Relaxed structures from a DFT study of an O vacancy near the interface of amorphous HfO2 on monolayer WS2

They can include metastable forms and reference structures, such as a clean host or a free molecule. Learned potentials proposed many of the starting structures, and made any amorphous part.

A periodic cell (H8Hf46O95S32W16, charge +1, net moment 1 μB), relaxed in r2SCAN+rVV10:
197
Lattice="12.6808 0 0 0 10.9819 0 0 0 19.6542" pbc="T T T"
S 1.387 1.418 1.534
S 4.535 1.423 1.536
S 7.705 1.417 1.502
S 10.905 1.424 1.53
S 9.317 4.142 1.512
S 12.493 4.148 1.521
S 6.12 4.157 1.519
S 1.394 6.904 1.515
S 7.707 6.904 1.491
S 10.902 6.889 1.478
S 2.978 9.668 1.524
S 6.123 9.667 1.534
S 9.314 9.674 1.501
S 12.503 9.664 1.487
S 2.962 4.158 1.556
S 4.529 6.926 1.55
W 9.302 5.991 3.046
W 10.914 8.729 3.031
W 2.961 0.504 3.107
W 6.13 0.508 3.091
W 9.297 0.511 3.066
W 12.482 0.491 3.085
W 1.381 3.241 3.114
W 4.551 3.247 3.106
W 7.718 3.248 3.067
W 10.9 3.253 3.092
W 2.965 5.993 3.106
W 6.135 5.995 3.078
W 12.485 5.989 3.069
W 1.39 8.735 3.071
W 4.552 8.748 3.103
W 7.716 8.734 3.056
S 7.718 1.426 4.641
S 10.87 1.408 4.649
S 6.15 4.171 4.645
S 9.299 4.176 4.634
S 7.731 6.913 4.619
S 10.878 6.906 4.596
S 9.321 9.626 4.575
S 12.481 9.626 4.615
S 1.359 1.401 4.662
S 4.551 1.416 4.671
S 2.975 4.165 4.681
S 12.474 4.18 4.657
S 1.377 6.911 4.651
S 4.564 6.91 4.658
S 2.958 9.647 4.661
S 6.154 9.653 4.657
H 9.037 10.148 6.636
H 11.282 7.464 6.949
H 8.923 3.401 7.178
O 2.507 2.06 7.279
H 6.254 5.345 7.312
O 11.849 10.699 7.315
O 9.094 10.802 7.347
O 12.005 2.622 7.412
O 6.704 6.198 7.447
O 12.148 7.538 7.369
Hf 10.677 1.235 7.575
O 1.566 4.772 7.642
O 3.641 6.595 7.642
O 5.309 3.84 7.817
O 4.308 9.775 7.849
O 8.866 2.811 7.951
O 1.907 9.786 7.975
Hf 3.111 0.516 8.344
O 5.221 1.053 8.282
Hf 3.566 4.707 8.286
Hf 1.026 2.86 8.379
O 10.935 5.075 8.36
Hf 12.653 9.309 8.409
O 7.567 8.879 8.54
Hf 0.075 5.84 8.586
Hf 3.242 8.198 8.64
Hf 6.578 2.58 8.665
Hf 5.985 10.131 8.877
O 1.294 7.508 9.08
Hf 7.1 6.895 9.194
O 1.007 1.109 9.314
O 7.527 0.593 9.373
O 10.711 8.848 9.408
Hf 9.095 10.042 9.364
O 10.386 0.722 9.493
O 9.036 6.535 9.505
O 2.931 3.204 9.62
O 7.436 4.472 9.577
Hf 9.57 4.489 9.637
O 5.287 8.027 9.558
O 0.518 4.271 9.913
O 3.706 5.542 10.171
O 3.151 0.19 10.346
O 0.43 9.709 10.367
O 5.911 2.549 10.526
O 12.169 6.586 10.47
O 11.056 3.247 10.597
O 3.065 8.297 10.776
O 5.748 10.522 10.793
O 8.489 2.62 11.006
Hf 10.21 7.43 10.98
O 8.559 8.842 10.999
O 6.488 6.231 11.136
Hf 1.15 0.532 11.208
Hf 0.878 7.958 11.195
Hf 10.292 1.636 11.32
Hf 4.605 6.959 11.333
Hf 7.015 1.07 11.438
O 10.231 5.398 11.392
Hf 2.935 3.993 11.48
Hf 6.819 4.167 11.595
Hf 12.173 4.717 11.673
Hf 4.008 10.161 11.882
O 1.499 5.418 11.983
O 1.786 2.298 12.119
O 12.011 0.782 12.195
O 11.635 8.289 12.177
O 4.867 4.247 12.305
O 5.234 8.582 12.542
O 2.045 10.228 12.505
Hf 8.183 9.215 12.938
O 4.594 0.619 13.026
O 9.257 7.362 13.035
O 6.816 2.451 13.066
O 8.198 4.657 13.053
O 3.725 6.54 13.142
O 1.5 7.874 13.055
O 7.211 10.912 13.165
O 9.741 1.659 13.276
O 12.277 3.57 13.372
O 9.91 9.853 13.493
O 12.163 6.137 13.646
O 2.78 4.016 13.716
Hf 1.783 6.065 14.012
Hf 11.155 0.36 14.138
Hf 11.051 7.917 14.101
Hf 1.312 2.588 14.163
O 6.003 5.921 14.202
Hf 8.512 2.993 14.305
Hf 8.035 6.239 14.439
Hf 4.974 7.702 14.388
Hf 1.583 9.444 14.406
Hf 5.9 0.874 14.482
Hf 4.638 4.43 14.482
O 7.142 8.265 14.482
O 12.22 9.587 14.571
O 1.702 0.538 14.682
O 3.538 9.093 14.86
O 4.772 2.457 15.165
Hf 11.547 4.758 15.18
O 9.97 6.125 15.164
O 0.928 4.558 15.336
O 12.423 1.755 15.358
O 1.354 7.526 15.395
O 10.172 3.241 15.458
O 7.779 4.492 15.539
O 3.458 5.855 15.478
O 7.511 1.764 15.563
O 5.703 10.27 15.678
O 10.162 0.524 15.812
O 9.894 8.682 15.87
O 2.249 2.589 16.13
O 11.961 6.569 16.384
O 5.206 7.77 16.418
O 7.829 6.892 16.516
O 5.268 4.478 16.615
Hf 1.259 0.716 16.734
Hf 7.047 8.856 16.668
O 1.618 9.665 16.658
Hf 3.866 9.504 16.878
Hf 11.198 2.078 17.052
Hf 4.213 2.446 17.133
Hf 10.141 7.088 17.124
O 11.802 4.088 17.165
O 8.058 10.503 17.162
O 3.316 0.522 17.328
Hf 1.207 3.979 17.312
Hf 0.8 7.728 17.262
O 12.048 0.113 17.413
Hf 7.184 5.038 17.37
Hf 10.236 10.166 17.359
Hf 7.726 1.528 17.538
Hf 3.787 5.996 17.469
O 1.602 5.923 17.849
O 3.032 7.913 17.834
O 5.78 1.549 17.95
O 11.564 8.449 17.946
O 0.515 2.209 18.025
O 3.227 4 18.065
O 9.729 1.242 18.205
O 7.827 3.407 18.172
O 5.611 9.45 18.177
O 9.156 5.636 18.255
O 8.907 8.491 18.26
O 5.649 6.043 18.543
H 5.791 10.328 18.548
H 9.539 4.861 18.684
H 5.81 6.773 19.153
H 8.804 8.322 19.202

A periodic cell (H8Hf46O95S32W16, charge +2), relaxed in r2SCAN+rVV10:
197
Lattice="12.6808 0 0 0 10.9819 0 0 0 19.6542" pbc="T T T"
S 12.625 9.828 1.443
S 1.521 1.597 1.482
S 4.668 1.6 1.512
S 7.824 1.591 1.482
S 11.025 1.598 1.471
S 3.101 4.343 1.523
S 6.252 4.332 1.509
S 9.435 4.312 1.491
S 12.616 4.326 1.476
S 1.522 7.076 1.48
S 4.664 7.107 1.536
S 7.826 7.076 1.484
S 11.016 7.059 1.451
S 3.109 9.84 1.492
S 6.255 9.846 1.517
S 9.434 9.845 1.463
W 9.434 0.686 3.028
W 12.604 0.67 3.026
W 11.028 3.416 3.05
W 9.424 6.158 3.027
W 12.609 6.162 3.03
W 1.514 8.911 3.033
W 7.848 8.913 3.042
W 11.034 8.908 2.997
W 3.085 0.682 3.067
W 6.257 0.684 3.076
W 1.507 3.421 3.063
W 4.676 3.422 3.082
W 7.846 3.418 3.052
W 3.091 6.171 3.08
W 6.26 6.17 3.07
W 4.679 8.928 3.082
S 1.476 1.583 4.604
S 4.667 1.59 4.645
S 7.857 1.594 4.622
S 11.016 1.577 4.599
S 3.091 4.337 4.649
S 6.272 4.338 4.627
S 9.438 4.336 4.612
S 12.599 4.348 4.614
S 1.497 7.088 4.614
S 4.683 7.091 4.641
S 7.86 7.088 4.608
S 11.003 7.082 4.555
S 3.074 9.831 4.626
S 6.281 9.83 4.638
S 9.457 9.817 4.562
S 12.604 9.813 4.573
H 9.466 10.578 6.636
H 11.491 7.341 6.747
H 6.311 5.211 7.164
H 9.137 3.124 7.285
O 12.296 7.436 7.278
O 2.351 1.733 7.386
O 12.031 2.716 7.395
O 6.782 6.022 7.404
O 11.936 10.688 7.429
O 9.334 0.046 7.487
O 3.669 6.5 7.584
O 1.601 4.681 7.678
O 4.395 9.598 7.741
O 5.321 3.72 7.856
O 1.983 9.704 7.997
O 5.375 0.913 8.181
Hf 11.035 1.252 8.173
O 8.999 2.776 8.183
Hf 3.317 0.349 8.282
Hf 3.591 4.663 8.309
O 10.924 5.155 8.32
Hf 0.036 9.186 8.346
Hf 1.036 2.811 8.432
O 7.614 8.698 8.466
Hf 0.101 5.788 8.596
Hf 3.275 8.087 8.606
Hf 6.625 2.522 8.679
Hf 6.054 9.939 8.8
O 1.331 7.426 9.102
Hf 7.058 6.719 9.171
Hf 9.142 9.851 9.237
O 10.752 8.681 9.316
O 0.103 1.341 9.515
O 5.31 7.896 9.51
O 7.504 0.31 9.599
O 2.878 3.148 9.615
O 7.452 4.379 9.635
Hf 9.583 4.543 9.57
O 8.98 6.545 9.565
O 10.23 0.453 9.94
O 0.447 4.228 9.934
O 2.876 0.245 10.24
O 3.66 5.519 10.164
O 0.402 9.687 10.295
O 5.778 2.517 10.465
O 12.177 6.57 10.483
O 10.893 3.225 10.572
O 5.415 10.412 10.591
O 3.078 8.304 10.74
Hf 10.238 7.416 11.009
O 8.664 8.966 11.051
Hf 0.933 0.548 11.18
O 8.27 2.315 11.168
O 6.452 6.144 11.153
Hf 0.852 7.964 11.199
Hf 4.594 6.912 11.349
O 10.222 5.394 11.384
Hf 6.591 0.942 11.454
Hf 10.177 1.687 11.483
Hf 2.882 3.936 11.496
Hf 6.777 4.065 11.643
Hf 12.133 4.696 11.694
Hf 3.818 10.106 11.805
O 1.464 5.348 11.999
O 1.713 2.254 12.106
O 11.637 8.28 12.213
O 11.943 0.766 12.335
O 4.805 4.195 12.285
O 5.115 8.586 12.524
O 1.898 10.215 12.471
O 4.756 0.6 12.769
O 8.184 4.573 13.05
O 9.233 7.307 13.042
O 1.496 7.831 13.043
Hf 8.196 9.154 12.997
O 3.679 6.491 13.122
O 7.256 10.889 13.088
O 6.655 2.448 13.153
O 9.692 1.595 13.421
O 12.171 3.503 13.36
O 12.109 6.068 13.6
O 9.9 9.794 13.56
O 2.74 3.933 13.72
Hf 1.755 6.012 14.014
Hf 11.13 0.289 14.237
Hf 1.231 2.535 14.167
O 5.937 5.866 14.169
Hf 11.026 7.836 14.167
Hf 8.428 2.929 14.352
Hf 7.966 6.175 14.431
Hf 4.916 7.667 14.376
Hf 1.532 9.398 14.407
Hf 5.859 0.835 14.482
Hf 4.605 4.338 14.481
O 7.072 8.199 14.462
O 1.616 0.496 14.684
O 12.179 9.5 14.662
O 3.5 9.107 14.838
O 4.654 2.322 15.157
Hf 11.472 4.7 15.161
O 9.884 6.044 15.167
O 0.857 4.507 15.311
O 12.348 1.733 15.399
O 1.373 7.481 15.38
O 10.08 3.208 15.515
O 7.67 4.436 15.53
O 3.419 5.779 15.454
O 7.423 1.672 15.585
O 5.681 10.219 15.654
O 10.087 0.483 15.88
O 9.777 8.632 15.899
O 2.162 2.539 16.138
O 11.879 6.661 16.206
O 5.136 7.727 16.393
O 7.75 6.827 16.502
O 5.196 4.373 16.592
Hf 6.997 8.798 16.678
O 1.563 9.624 16.653
Hf 1.182 0.679 16.757
Hf 3.807 9.459 16.883
Hf 11.112 2.055 17.097
Hf 4.135 2.395 17.146
Hf 10.064 7.037 17.123
O 11.729 4.113 17.158
Hf 0.731 7.709 17.232
O 7.99 10.445 17.209
O 3.243 0.473 17.338
Hf 1.128 3.943 17.307
O 11.985 0.065 17.438
Hf 7.111 4.981 17.375
Hf 3.703 5.949 17.449
Hf 10.162 10.122 17.423
Hf 7.651 1.463 17.581
O 1.501 5.9 17.802
O 2.971 7.866 17.82
O 5.706 1.519 17.968
O 0.414 2.189 18.033
O 11.496 8.374 17.953
O 7.792 3.355 18.146
O 3.137 3.97 18.052
O 5.55 9.363 18.172
O 9.664 1.185 18.254
O 9.062 5.601 18.254
O 8.832 8.422 18.274
O 5.554 5.972 18.513
H 5.745 10.189 18.637
H 9.442 4.847 18.723
H 5.683 6.655 19.185
H 8.693 8.177 19.198

A periodic cell (H8Hf46O95S32W16, charge +2), relaxed in r2SCAN+rVV10:
197
Lattice="12.6808 0 0 0 10.9819 0 0 0 19.6542" pbc="T T T"
S 1.372 1.475 1.536
S 4.522 1.479 1.528
S 7.699 1.474 1.498
S 10.895 1.483 1.537
S 2.948 4.213 1.549
S 6.113 4.209 1.514
S 9.311 4.197 1.518
S 12.479 4.203 1.526
S 10.892 6.945 1.482
S 1.38 6.959 1.51
S 4.52 6.981 1.536
S 7.702 6.958 1.485
S 2.964 9.726 1.516
S 6.114 9.727 1.524
S 9.307 9.733 1.494
S 12.49 9.724 1.489
W 9.291 6.047 3.049
W 7.706 8.792 3.046
W 10.904 8.786 3.031
W 12.47 0.548 3.092
W 2.95 0.561 3.102
W 6.119 0.565 3.083
W 9.288 0.568 3.067
W 1.37 3.298 3.114
W 4.54 3.302 3.097
W 7.708 3.304 3.066
W 10.888 3.308 3.103
W 2.956 6.05 3.096
W 12.475 6.045 3.071
W 6.125 6.052 3.068
W 1.38 8.792 3.067
W 4.542 8.805 3.089
S 7.702 1.483 4.637
S 6.135 4.229 4.636
S 9.284 4.232 4.64
S 1.373 6.967 4.644
S 4.555 6.969 4.645
S 7.716 6.974 4.612
S 10.867 6.963 4.597
S 6.142 9.709 4.645
S 9.307 9.679 4.571
S 12.473 9.681 4.617
S 1.353 1.458 4.662
S 4.542 1.472 4.663
S 10.856 1.461 4.664
S 2.968 4.224 4.675
S 12.466 4.237 4.662
S 2.952 9.702 4.652
H 8.96 10.324 6.528
H 11.411 7.461 6.848
H 8.875 3.362 7.171
H 6.311 5.228 7.237
O 2.533 2.045 7.315
O 12.243 7.548 7.334
O 8.986 10.897 7.312
O 6.819 6.04 7.402
O 11.754 10.697 7.369
O 11.96 2.646 7.476
Hf 10.632 1.272 7.635
O 3.664 6.551 7.616
O 1.57 4.763 7.66
O 4.311 9.744 7.835
O 5.339 3.798 7.856
O 8.85 2.79 7.96
O 1.922 9.787 7.969
O 5.289 0.997 8.293
Hf 3.568 4.675 8.278
O 10.93 5.186 8.3
Hf 3.134 0.49 8.359
Hf 1.022 2.851 8.391
Hf 12.677 9.32 8.385
O 7.582 8.773 8.496
Hf 0.104 5.86 8.59
Hf 3.263 8.155 8.618
Hf 6.593 2.55 8.68
Hf 6.005 10.04 8.842
Hf 7.07 6.799 9.149
O 1.331 7.499 9.093
Hf 9.111 9.934 9.219
O 0.957 1.097 9.312
O 10.738 8.787 9.356
O 5.3 7.932 9.493
O 7.52 0.419 9.57
O 10.27 0.672 9.557
O 2.893 3.198 9.63
O 7.523 4.384 9.642
Hf 9.616 4.611 9.595
O 8.999 6.61 9.563
O 0.433 4.246 9.903
O 3.688 5.534 10.148
O 3.117 0.183 10.365
O 0.427 9.706 10.35
O 5.816 2.577 10.512
O 12.203 6.613 10.483
O 10.929 3.275 10.626
O 5.611 10.36 10.722
O 3.109 8.303 10.768
Hf 10.261 7.493 11.006
O 6.503 6.182 11.112
O 8.702 9.1 11.059
Hf 1.119 0.54 11.204
O 8.327 2.326 11.178
Hf 0.902 7.98 11.198
Hf 10.232 1.662 11.347
Hf 4.628 6.909 11.33
O 10.259 5.459 11.367
Hf 6.649 1.008 11.486
Hf 2.947 3.972 11.488
Hf 6.832 4.124 11.638
Hf 12.175 4.734 11.7
Hf 3.95 10.084 11.892
O 1.509 5.369 11.985
O 1.797 2.277 12.133
O 11.983 0.771 12.176
O 11.667 8.315 12.209
O 4.862 4.282 12.276
O 5.237 8.542 12.543
O 2.009 10.216 12.509
O 4.838 0.633 12.815
O 8.265 4.62 13.032
O 9.266 7.367 13.024
Hf 8.222 9.215 13.014
O 3.71 6.532 13.113
O 1.512 7.853 13.057
O 7.345 10.977 13.139
O 6.695 2.533 13.175
O 9.801 1.659 13.328
O 12.274 3.545 13.367
O 12.161 6.104 13.598
O 9.946 9.844 13.551
O 2.82 3.977 13.729
Hf 1.819 6.041 14.008
Hf 11.078 7.888 14.146
Hf 11.2 0.351 14.157
Hf 1.322 2.577 14.176
O 6.018 5.879 14.152
Hf 8.52 2.962 14.304
Hf 8.041 6.21 14.426
Hf 4.963 7.646 14.388
Hf 1.595 9.419 14.419
Hf 5.939 0.874 14.518
Hf 4.689 4.349 14.476
O 7.134 8.238 14.493
O 12.24 9.552 14.624
O 1.699 0.527 14.684
O 3.579 9.128 14.818
O 4.719 2.354 15.176
Hf 11.552 4.736 15.157
O 9.964 6.088 15.151
O 0.941 4.548 15.322
O 12.429 1.76 15.374
O 3.526 5.834 15.444
O 1.445 7.501 15.393
O 10.164 3.236 15.482
O 7.767 4.463 15.515
O 7.52 1.724 15.577
O 5.73 10.265 15.682
O 10.183 0.51 15.822
O 9.864 8.653 15.877
O 2.241 2.573 16.148
O 11.959 6.66 16.24
O 5.206 7.75 16.408
O 7.83 6.851 16.504
O 5.283 4.404 16.592
O 1.635 9.651 16.648
Hf 1.257 0.708 16.748
Hf 7.064 8.82 16.678
Hf 3.882 9.494 16.872
Hf 11.192 2.08 17.064
Hf 10.142 7.063 17.117
Hf 4.209 2.425 17.162
O 11.803 4.127 17.152
Hf 0.807 7.73 17.241
O 8.07 10.475 17.16
O 3.314 0.502 17.345
Hf 1.204 3.975 17.312
O 12.059 0.096 17.42
Hf 7.196 5 17.36
Hf 3.793 5.991 17.449
Hf 10.242 10.151 17.368
Hf 7.729 1.491 17.566
O 1.587 5.927 17.817
O 3.046 7.901 17.821
O 11.564 8.409 17.945
O 5.784 1.538 17.969
O 0.489 2.216 18.026
O 3.223 4.009 18.056
O 9.738 1.207 18.216
O 7.867 3.377 18.15
O 5.619 9.411 18.171
O 9.152 5.619 18.25
O 8.9 8.458 18.254
O 5.647 5.998 18.515
H 5.803 10.267 18.588
H 9.534 4.857 18.703
H 5.801 6.686 19.175
H 8.785 8.256 19.19

A periodic cell (H8Hf46O95S32W16), relaxed in r2SCAN+rVV10:
197
Lattice="12.6808 0 0 0 10.9819 0 0 0 19.6542" pbc="T T T"
S 1.378 1.401 1.531
S 4.526 1.406 1.536
S 7.695 1.4 1.503
S 10.893 1.405 1.526
S 6.109 4.142 1.518
S 9.306 4.127 1.51
S 12.483 4.132 1.52
S 1.385 6.886 1.516
S 7.697 6.889 1.495
S 10.891 6.874 1.48
S 2.969 9.65 1.525
S 6.114 9.648 1.538
S 12.491 9.644 1.486
S 9.302 9.657 1.507
S 2.952 4.142 1.556
S 4.519 6.906 1.55
W 9.292 5.975 3.048
W 10.902 8.713 3.035
W 2.95 0.487 3.106
W 6.121 0.491 3.093
W 9.288 0.495 3.068
W 12.471 0.473 3.081
W 1.37 3.223 3.112
W 4.542 3.23 3.106
W 7.707 3.232 3.067
W 10.89 3.235 3.089
W 2.955 5.976 3.108
W 6.125 5.978 3.079
W 12.473 5.973 3.069
W 1.379 8.718 3.071
W 4.541 8.729 3.104
W 7.707 8.718 3.063
S 7.708 1.41 4.643
S 10.863 1.391 4.643
S 6.14 4.154 4.646
S 9.291 4.157 4.633
S 7.721 6.894 4.625
S 10.868 6.889 4.6
S 9.313 9.613 4.585
S 12.471 9.611 4.615
S 1.347 1.382 4.659
S 4.54 1.399 4.671
S 2.963 4.147 4.68
S 12.463 4.162 4.655
S 1.365 6.895 4.652
S 4.554 6.892 4.661
S 2.947 9.63 4.661
S 6.142 9.636 4.66
H 9.047 10.078 6.739
H 11.205 7.437 7.031
O 2.473 2.033 7.247
H 8.992 3.397 7.186
O 11.855 10.659 7.293
O 12.021 2.576 7.363
H 6.257 5.394 7.409
O 12.096 7.515 7.394
O 9.104 10.793 7.382
O 6.68 6.266 7.522
Hf 10.681 1.194 7.592
O 1.563 4.756 7.623
O 3.618 6.609 7.631
O 5.302 3.863 7.797
O 4.287 9.777 7.84
O 8.917 2.805 7.954
O 1.882 9.771 7.986
Hf 3.079 0.508 8.338
O 5.161 1.074 8.278
Hf 3.566 4.717 8.277
Hf 1.013 2.845 8.356
O 10.969 5.006 8.357
Hf 12.617 9.287 8.435
O 7.54 8.943 8.534
Hf 0.076 5.817 8.581
Hf 6.563 2.58 8.676
Hf 3.23 8.203 8.65
Hf 5.959 10.18 8.872
O 1.278 7.499 9.074
Hf 7.151 6.994 9.241
O 7.496 0.653 9.29
O 1.01 1.104 9.315
O 10.692 8.863 9.45
O 10.441 0.708 9.499
O 9.074 6.465 9.458
Hf 9.058 10.089 9.473
O 2.949 3.194 9.596
O 7.446 4.425 9.571
Hf 9.575 4.419 9.634
O 5.268 8.056 9.583
O 0.555 4.252 9.916
O 3.678 5.552 10.159
O 3.145 0.181 10.341
O 0.434 9.691 10.384
O 5.926 2.541 10.531
O 12.165 6.547 10.459
O 11.077 3.195 10.589
O 3.043 8.282 10.787
O 5.766 10.558 10.8
O 8.48 8.641 10.917
O 8.524 2.65 11.026
Hf 10.201 7.381 10.958
O 6.487 6.228 11.116
Hf 1.142 0.517 11.211
Hf 0.871 7.922 11.197
Hf 10.275 1.577 11.344
Hf 4.6 6.948 11.326
Hf 7.104 1.052 11.433
O 10.231 5.351 11.395
Hf 2.912 3.995 11.453
Hf 6.818 4.156 11.573
Hf 12.166 4.676 11.651
Hf 4.013 10.168 11.871
O 1.49 5.437 11.977
O 1.772 2.301 12.108
O 12.02 0.767 12.223
O 11.634 8.255 12.158
O 4.853 4.273 12.284
O 5.229 8.589 12.51
O 2.051 10.235 12.511
Hf 8.215 9.278 12.819
O 8.18 4.677 13.049
O 9.262 7.379 13.015
O 4.514 0.596 13.086
O 6.822 2.45 13.061
O 1.497 7.88 13.059
O 3.736 6.551 13.166
O 7.162 10.909 13.18
O 9.745 1.661 13.308
O 12.28 3.575 13.38
O 9.934 9.846 13.482
O 2.767 4.024 13.696
O 12.173 6.147 13.67
Hf 1.774 6.07 14.01
Hf 11.041 7.929 14.076
Hf 11.16 0.359 14.152
Hf 1.31 2.593 14.156
O 6.006 5.951 14.211
Hf 8.508 3.015 14.297
Hf 8.041 6.277 14.413
Hf 5.007 7.746 14.363
O 7.163 8.311 14.432
Hf 1.587 9.45 14.404
Hf 5.885 0.894 14.46
Hf 4.626 4.466 14.46
O 12.225 9.585 14.574
O 1.697 0.542 14.686
O 3.54 9.095 14.862
O 4.776 2.502 15.151
Hf 11.547 4.773 15.187
O 9.979 6.159 15.156
O 0.925 4.559 15.339
O 12.426 1.762 15.365
O 1.354 7.529 15.401
O 10.17 3.26 15.467
O 7.795 4.524 15.532
O 3.426 5.825 15.495
O 7.507 1.791 15.562
O 5.703 10.293 15.676
O 10.163 0.535 15.826
O 9.899 8.711 15.881
O 2.254 2.597 16.126
O 11.967 6.553 16.424
O 5.227 7.792 16.395
O 7.837 6.926 16.498
O 5.276 4.503 16.619
Hf 7.065 8.89 16.62
Hf 1.267 0.724 16.735
O 1.626 9.672 16.665
Hf 3.88 9.511 16.87
Hf 11.204 2.09 17.054
Hf 4.221 2.464 17.117
Hf 10.147 7.11 17.12
O 11.809 4.09 17.176
O 8.061 10.526 17.184
O 3.329 0.533 17.318
Hf 1.214 3.987 17.31
Hf 0.808 7.73 17.265
O 12.053 0.127 17.426
Hf 7.187 5.068 17.351
Hf 10.24 10.181 17.37
Hf 7.73 1.557 17.528
Hf 3.793 5.994 17.467
O 3.05 7.917 17.829
O 5.785 1.571 17.946
O 1.611 5.926 17.867
O 11.577 8.466 17.947
O 0.533 2.217 18.032
O 3.236 4.002 18.07
O 9.73 1.276 18.213
O 7.817 3.438 18.17
O 5.632 9.449 18.165
O 9.159 5.66 18.25
O 8.925 8.506 18.268
O 5.66 6.088 18.539
H 5.821 10.323 18.54
H 9.537 4.871 18.657
H 5.821 6.886 19.058
H 8.812 8.33 19.207

A periodic cell (H8Hf46O95S32W16, charge +2), relaxed in r2SCAN+rVV10:
197
Lattice="12.6808 0 0 0 10.9819 0 0 0 19.6542" pbc="T T T"
S 11.047 1.688 1.439
S 11.039 7.148 1.437
S 9.454 9.923 1.438
S 12.649 9.914 1.419
S 1.549 1.688 1.458
S 4.692 1.695 1.494
S 7.845 1.68 1.46
S 3.128 4.437 1.511
S 6.278 4.418 1.501
S 9.456 4.401 1.474
S 12.639 4.416 1.454
S 1.547 7.165 1.464
S 4.689 7.194 1.522
S 7.849 7.162 1.473
S 3.135 9.928 1.475
S 6.278 9.931 1.499
W 3.11 0.772 3.046
W 9.457 0.769 2.995
W 12.628 0.76 2.995
W 1.53 3.51 3.042
W 7.873 3.505 3.038
W 11.049 3.503 3.025
W 9.448 6.245 3.013
W 12.632 6.25 3.012
W 1.537 9.001 3.013
W 7.872 9.001 3.027
W 11.056 9 2.978
W 6.28 0.771 3.054
W 4.701 3.512 3.071
W 3.114 6.262 3.068
W 6.284 6.257 3.059
W 4.703 9.016 3.066
S 11.028 7.175 4.538
S 9.481 9.912 4.548
S 12.629 9.909 4.547
S 1.499 1.672 4.58
S 4.692 1.677 4.628
S 7.887 1.673 4.591
S 11.035 1.659 4.564
S 3.107 4.426 4.634
S 6.3 4.424 4.618
S 9.466 4.423 4.594
S 12.618 4.432 4.593
S 1.515 7.181 4.597
S 4.706 7.181 4.63
S 7.886 7.176 4.596
S 3.097 9.924 4.609
S 6.305 9.919 4.622
H 11.546 7.254 6.694
H 9.429 10.767 6.677
H 6.534 5.27 7.127
H 8.561 2.399 7.163
O 12.209 2.497 7.229
O 12.294 7.31 7.31
O 2.42 1.668 7.393
O 11.832 10.393 7.395
O 9.319 0.238 7.531
O 6.943 6.058 7.506
O 3.556 6.551 7.513
O 8.123 3.071 7.704
O 5.072 3.788 7.707
O 1.47 4.667 7.709
O 4.375 9.479 7.8
O 1.948 9.563 8.048
O 10.783 5.119 8.122
O 5.315 0.829 8.184
Hf 11.221 1.139 8.174
Hf 3.284 0.217 8.284
Hf 3.456 4.758 8.283
Hf 1.092 2.746 8.4
Hf 0.005 9.033 8.399
O 7.661 8.634 8.534
Hf 6.286 2.605 8.587
Hf 12.599 5.658 8.643
Hf 3.227 8.013 8.706
Hf 6.051 9.834 8.831
O 10.221 2.521 9.232
Hf 9.368 4.277 9.153
O 1.235 7.25 9.225
Hf 9.143 9.96 9.249
Hf 7.127 6.71 9.306
O 10.682 8.588 9.338
O 0.207 1.219 9.454
O 7.495 0.2 9.648
O 2.816 3.204 9.616
O 7.25 4.382 9.627
O 5.326 7.822 9.565
O 0.206 4.032 9.939
O 9.023 6.246 9.933
O 10.348 0.257 10.137
O 3.667 5.562 10.131
O 2.865 0.182 10.241
O 0.399 9.582 10.349
O 5.635 2.513 10.505
O 11.935 6.39 10.578
O 5.374 10.379 10.582
O 3.056 8.234 10.822
Hf 10.169 7.532 10.985
O 8.603 8.937 11.03
O 8.15 2.296 11.136
Hf 0.924 0.481 11.205
O 10.372 4.011 11.173
Hf 0.783 7.836 11.245
Hf 10.127 1.925 11.274
O 6.503 6.176 11.27
Hf 6.535 0.945 11.415
Hf 4.605 6.829 11.424
Hf 2.934 3.882 11.507
Hf 6.773 4.059 11.631
Hf 12.199 4.645 11.782
Hf 3.808 10.054 11.817
O 1.528 5.329 11.957
O 1.78 2.208 12.107
O 11.624 8.265 12.203
O 11.955 0.916 12.273
O 4.808 4.349 12.27
O 5.162 8.576 12.518
O 1.897 10.2 12.506
O 4.729 0.572 12.775
O 8.197 4.577 13.027
O 9.238 7.278 12.996
Hf 8.153 9.165 12.978
O 1.452 7.789 13.07
O 7.235 10.902 13.062
O 6.592 2.485 13.171
O 3.687 6.552 13.231
O 9.659 1.627 13.253
O 12.259 3.458 13.409
O 12.02 6.014 13.509
O 9.878 9.773 13.526
O 2.784 3.91 13.721
Hf 1.816 5.99 14.049
Hf 11.075 0.337 14.1
Hf 1.29 2.483 14.178
O 5.931 5.89 14.241
Hf 11.008 7.849 14.16
Hf 8.425 2.908 14.3
Hf 7.971 6.155 14.413
Hf 4.972 7.737 14.398
Hf 1.519 9.38 14.422
Hf 5.845 0.822 14.469
Hf 4.637 4.33 14.532
O 7.116 8.194 14.472
O 12.168 9.536 14.588
O 1.692 0.469 14.712
O 3.491 9.091 14.854
Hf 11.48 4.684 15.139
O 4.65 2.301 15.184
O 9.88 6.024 15.158
O 0.87 4.516 15.314
O 12.378 1.671 15.368
O 10.104 3.177 15.438
O 1.401 7.448 15.396
O 7.676 4.413 15.51
O 3.386 5.672 15.525
O 7.433 1.654 15.553
O 5.691 10.164 15.602
O 10.107 0.476 15.806
O 9.798 8.613 15.862
O 11.88 6.673 16.146
O 2.169 2.527 16.152
O 5.139 7.719 16.419
O 7.766 6.816 16.5
O 5.212 4.34 16.625
Hf 7.003 8.785 16.693
O 1.543 9.594 16.663
Hf 1.177 0.655 16.756
Hf 3.796 9.429 16.899
Hf 11.118 2.032 17.043
O 11.72 4.099 17.126
Hf 10.066 7.019 17.103
Hf 4.132 2.362 17.17
Hf 0.727 7.681 17.242
O 8.002 10.44 17.154
Hf 1.125 3.931 17.306
O 11.977 0.047 17.425
O 3.236 0.446 17.356
Hf 7.125 4.969 17.363
Hf 10.168 10.116 17.359
Hf 7.659 1.455 17.548
Hf 3.701 5.912 17.493
O 1.482 5.878 17.836
O 2.968 7.839 17.835
O 11.499 8.343 17.933
O 5.717 1.472 17.955
O 0.397 2.176 18.01
O 7.799 3.34 18.128
O 3.131 3.94 18.078
O 9.667 1.172 18.195
O 9.077 5.587 18.241
O 8.84 8.428 18.242
O 5.551 9.404 18.161
O 5.57 5.956 18.518
H 5.726 10.262 18.58
H 9.457 4.847 18.733
H 5.701 6.618 19.211
H 8.717 8.199 19.173
